Relaxed crystal structures

Cu2BrCl (R-3m), relaxed in r2SCAN:
{"group": "R-3m", "cell": {"a": 3.702, "c": 17.979}, "sites": [["Cl", "3a", 0, 0, 0], ["Br", "3b", 0, 0, 0.5], ["Cu", "6c", 0, 0, 0.2543]]}

CuInCl2 (I-4m2), relaxed in r2SCAN:
{"group": "I-4m2", "cell": {"a": 3.88, "c": 12.458}, "sites": [["In", "2a", 0, 0, 0], ["Cu", "2c", 0, 0.5, 0.25], ["Cl", "4e", 0, 0, 0.3525]]}

CuAsCl (P-3m1), relaxed in r2SCAN:
{"group": "P-3m1", "cell": {"a": 3.686, "c": 10.934}, "sites": [["As", "2d", "1/3", "2/3", 0.061], ["Cu", "2d", "1/3", "2/3", 0.2708], ["Cl", "2d", "1/3", "2/3", 0.6474]]}

CuTeCl (Cmcm), relaxed in r2SCAN:
{"group": "Cmcm", "cell": {"a": 4.528, "b": 16.983, "c": 4.027}, "sites": [["Te", "4c", 0, 0.0602, 0.25], ["Cu", "4c", 0, 0.6292, 0.25], ["Cl", "4c", 0, 0.3076, 0.25]]}

BaCuCl (P4/nmm), relaxed in r2SCAN:
{"group": "P4/nmm", "origin": 2, "cell": {"a": 4.887, "c": 8.092}, "sites": [["Cl", "2a", 0.75, 0.25, 0], ["Ba", "2c", 0.25, 0.25, 0.2335], ["Cu", "2c", 0.25, 0.25, 0.6249]]}

CuAs2Cl (R3m), relaxed in r2SCAN:
{"group": "R3m", "cell": {"a": 3.633, "c": 23.41}, "sites": [["As", "3a", 0, 0, 0], ["As", "3a", 0, 0, 0.2758], ["Cu", "3a", 0, 0, 0.0977], ["Cl", "3a", 0, 0, 0.474]]}
